Relaxed crystal structures

CaFe2SiO6 (C2), relaxed in r2SCAN+U:
{"group": "C2", "cell": {"a": 9.95, "b": 8.805, "c": 5.449, "beta": 104.96}, "sites": [["Ca", "2a", 0, 0.305, 0], ["Ca", "2b", 0, 0.6749, 0.5], ["Fe", "2a", 0, 0.8962, 0], ["Fe", "2b", 0, 0.0811, 0.5], ["Si", "4c", 0.2927, 0.0881, 0.9725], ["Fe", "4c", 0.2844, 0.8917, 0.4679], ["O", "4c", 0.1218, 0.0808, 0.8904], ["O", "4c", 0.359, 0.252, 0.0727], ["O", "4c", 0.3559, 0.0308, 0.7398], ["O", "4c", 0.0929, 0.8992, 0.3637], ["O", "4c", 0.3765, 0.7197, 0.5955], ["O", "4c", 0.3593, 0.9725, 0.2102]]}

CaFe2GeO6 (C2), relaxed in r2SCAN+U:
{"group": "C2", "cell": {"a": 10.155, "b": 8.828, "c": 5.49, "beta": 104.02}, "sites": [["Ca", "2a", 0, 0.308, 0], ["Ca", "2b", 0, 0.6762, 0.5], ["Fe", "2a", 0, 0.9005, 0], ["Fe", "2b", 0, 0.0826, 0.5], ["Ge", "4c", 0.2893, 0.0914, 0.9728], ["Fe", "4c", 0.2827, 0.8895, 0.4706], ["O", "4c", 0.1109, 0.0842, 0.8838], ["O", "4c", 0.3632, 0.2624, 0.0932], ["O", "4c", 0.3604, 0.0324, 0.7278], ["O", "4c", 0.0951, 0.9004, 0.3614], ["O", "4c", 0.3758, 0.7192, 0.5959], ["O", "4c", 0.3618, 0.9632, 0.2153]]}

CaFe2O4 (C2221), relaxed in r2SCAN+U:
{"group": "C222_1", "cell": {"a": 8.065, "b": 7.173, "c": 7.331}, "sites": [["Ca", "4a", 0.6963, 0, 0], ["Fe", "4a", 0.3143, 0, 0], ["Fe", "4b", 0, 0.8388, 0.25], ["O", "8c", 0.1974, 0.9676, 0.2165], ["O", "8c", 0.4671, 0.1929, 0.0421]]}

CaFe2SiO6 (Cc), relaxed in r2SCAN+U:
{"group": "Cc", "cell": {"a": 10.107, "b": 8.837, "c": 5.396, "beta": 106.16}, "sites": [["Ca", "4a", 0, 0.3117, 0.25], ["Fe", "4a", -0.0043, 0.9058, 0.2325], ["Si", "4a", 0.2786, 0.0938, 0.2256], ["Fe", "4a", 0.7048, 0.9014, 0.7895], ["O", "4a", 0.1119, 0.0994, 0.1318], ["O", "4a", 0.3615, 0.2498, 0.302], ["O", "4a", 0.3328, 0.0089, 0.9965], ["O", "4a", 0.8985, 0.9204, 0.8673], ["O", "4a", 0.6295, 0.7206, 0.6574], ["O", "4a", 0.6158, 0.9701, 0.0227]]}

Na2CaFe2O5 (P-1), relaxed in r2SCAN+U:
{"group": "P-1", "cell": {"a": 5.549, "b": 6.223, "c": 7.056, "alpha": 77.83, "beta": 74.54, "gamma": 74.42}, "sites": [["Fe", "2i", 0.2027, 0.0452, 0.0949], ["Fe", "2i", -0.0083, 0.2573, 0.4829], ["Ca", "2i", 0.2096, 0.5536, 0.0922], ["Na", "2i", 0.5929, 0.1388, 0.3147], ["Na", "2i", 0.4046, 0.3419, 0.6903], ["O", "2i", 0.7571, 0.0399, 0.6101], ["O", "2i", 0.0775, 0.1333, 0.8267], ["O", "2i", 0.4945, 0.2191, -0.0004], ["O", "2i", 0.9332, 0.3215, 0.2091], ["O", "2i", 0.2487, 0.458, 0.4154]]}

Na2CaFe2O5 (C2), relaxed in r2SCAN+U:
{"group": "C2", "cell": {"a": 5.557, "b": 15.507, "c": 5.462, "beta": 109.25}, "sites": [["Fe", "2a", 0, 0.995, 0], ["Na", "2a", 0, 0.1969, 0], ["Na", "2a", 0, 0.4019, 0], ["Na", "2a", 0, 0.5884, 0], ["Ca", "2a", 0, 0.7891, 0], ["Fe", "2b", 0, 0.0958, 0.5], ["Ca", "2b", 0, 0.3001, 0.5], ["Na", "2b", 0, 0.4975, 0.5], ["Fe", "2b", 0, 0.6871, 0.5], ["Fe", "2b", 0, 0.8971, 0.5], ["O", "4c", 0.2326, 0.0981, 0.2713], ["O", "4c", 0.2867, 0.2981, 0.2871], ["O", "4c", 0.3105, 0.4969, 0.2567], ["O", "4c", 0.2416, 0.6874, 0.2916], ["O", "4c", 0.2161, 0.9027, 0.2473]]}

NaCa2Fe2O5 (P-1), relaxed in r2SCAN+U:
{"group": "P-1", "cell": {"a": 5.503, "b": 6.348, "c": 7.398, "alpha": 76.22, "beta": 74.11, "gamma": 74.36}, "sites": [["Fe", "2i", 0.1888, 0.0532, 0.104], ["Fe", "2i", 0.0025, 0.2494, 0.4842], ["Ca", "2i", 0.2083, 0.553, 0.1003], ["Na", "2i", 0.5977, 0.1343, 0.3046], ["Ca", "2i", 0.3959, 0.3486, 0.6952], ["O", "2i", 0.747, 0.0566, 0.6274], ["O", "2i", 0.087, 0.1347, 0.8373], ["O", "2i", 0.4858, 0.2248, -0.0041], ["O", "2i", 0.9234, 0.328, 0.1955], ["O", "2i", 0.2757, 0.4384, 0.4095]]}

NaCa2Fe2O5 (C2), relaxed in r2SCAN+U:
{"group": "C2", "cell": {"a": 5.581, "b": 16.006, "c": 5.528, "beta": 108.38}, "sites": [["Fe", "2a", 0, 0.998, 0], ["Ca", "2a", 0, 0.197, 0], ["Na", "2a", 0, 0.4062, 0], ["Na", "2a", 0, 0.5954, 0], ["Ca", "2a", 0, 0.7994, 0], ["Fe", "2b", 0, 0.0981, 0.5], ["Ca", "2b", 0, 0.3018, 0.5], ["Ca", "2b", 0, 0.5034, 0.5], ["Fe", "2b", 0, 0.6989, 0.5], ["Fe", "2b", 0, 0.8992, 0.5], ["O", "4c", 0.2243, 0.1007, 0.2737], ["O", "4c", 0.2727, 0.3048, 0.2717], ["O", "4c", 0.2996, 0.5002, 0.2701], ["O", "4c", 0.2533, 0.6926, 0.2787], ["O", "4c", 0.2233, 0.9024, 0.2687]]}

NaCa2Fe2O5 (P1), relaxed in r2SCAN+U:
{"group": "P1", "cell": {"a": 5.561, "b": 6.29, "c": 7.391, "alpha": 75.77, "beta": 73.87, "gamma": 74.79}, "sites": [["Fe", "1a", 0.195, 0.05, 0.1], ["Fe", "1a", 0.8128, 0.9362, 0.8711], ["Fe", "1a", -0.0011, 0.2462, 0.4805], ["Fe", "1a", 0.9969, 0.7456, 0.5117], ["Ca", "1a", 0.2028, 0.5584, 0.0874], ["Ca", "1a", 0.7949, 0.4262, 0.9022], ["Ca", "1a", 0.3932, 0.3436, 0.6824], ["Ca", "1a", 0.5951, 0.6715, 0.2904], ["Na", "1a", 0.5949, 0.1422, 0.2965], ["Na", "1a", 0.4026, 0.8551, 0.6869], ["O", "1a", 0.2444, 0.9597, 0.3905], ["O", "1a", 0.7299, 0.0502, 0.6026], ["O", "1a", 0.0667, 0.1497, 0.7565], ["O", "1a", 0.4733, 0.23, 0.9831], ["O", "1a", 0.9035, 0.3461, 0.2167], ["O", "1a", 0.2671, 0.4518, 0.3961], ["O", "1a", 0.7336, 0.5436, 0.5741], ["O", "1a", 0.0757, 0.6611, 0.7928], ["O", "1a", 0.5289, 0.7613, -0.0157], ["O", "1a", 0.9129, 0.8876, 0.1281]]}

NaCa2Fe2O5 (C2), relaxed in PBE+U:
{"group": "C2", "cell": {"a": 5.633, "b": 16.204, "c": 5.583, "beta": 108.18}, "sites": [["Na", "2a", 0, 0, 0], ["Na", "2a", 0, 0.1906, 0], ["Ca", "2a", 0, 0.3946, 0], ["Ca", "2a", 0, 0.7901, 0], ["Ca", "2b", 0, 0.0979, 0.5], ["Ca", "2b", 0, 0.8956, 0.5], ["Fe", "2a", 0, 0.5918, 0], ["Fe", "2b", 0, 0.294, 0.5], ["Fe", "2b", 0, 0.4931, 0.5], ["Fe", "2b", 0, 0.6922, 0.5], ["O", "4c", 0.2003, 0.5946, 0.7304], ["O", "4c", 0.2245, 0.4966, 0.2701], ["O", "4c", 0.2246, 0.6949, 0.2748], ["O", "4c", 0.2281, 0.3989, 0.7296], ["O", "4c", 0.2468, 0.788, 0.7228]]}

NaCa5Fe4O10 (C2), relaxed in r2SCAN+U:
{"group": "C2", "cell": {"a": 5.574, "b": 16.205, "c": 5.603, "beta": 109.06}, "sites": [["Fe", "2a", 0, 0.998, 0], ["Ca", "2a", 0, 0.1936, 0], ["Ca", "2a", 0, 0.4045, 0], ["Na", "2a", 0, 0.5974, 0], ["Ca", "2a", 0, 0.7975, 0], ["Fe", "2b", 0, 0.097, 0.5], ["Ca", "2b", 0, 0.2995, 0.5], ["Ca", "2b", 0, 0.5025, 0.5], ["Fe", "2b", 0, 0.6967, 0.5], ["Fe", "2b", 0, 0.8985, 0.5], ["O", "4c", 0.2205, 0.0983, 0.2761], ["O", "4c", 0.26, 0.3001, 0.2577], ["O", "4c", 0.2899, 0.5009, 0.2621], ["O", "4c", 0.2509, 0.6911, 0.2819], ["O", "4c", 0.2423, 0.9012, 0.2468]]}
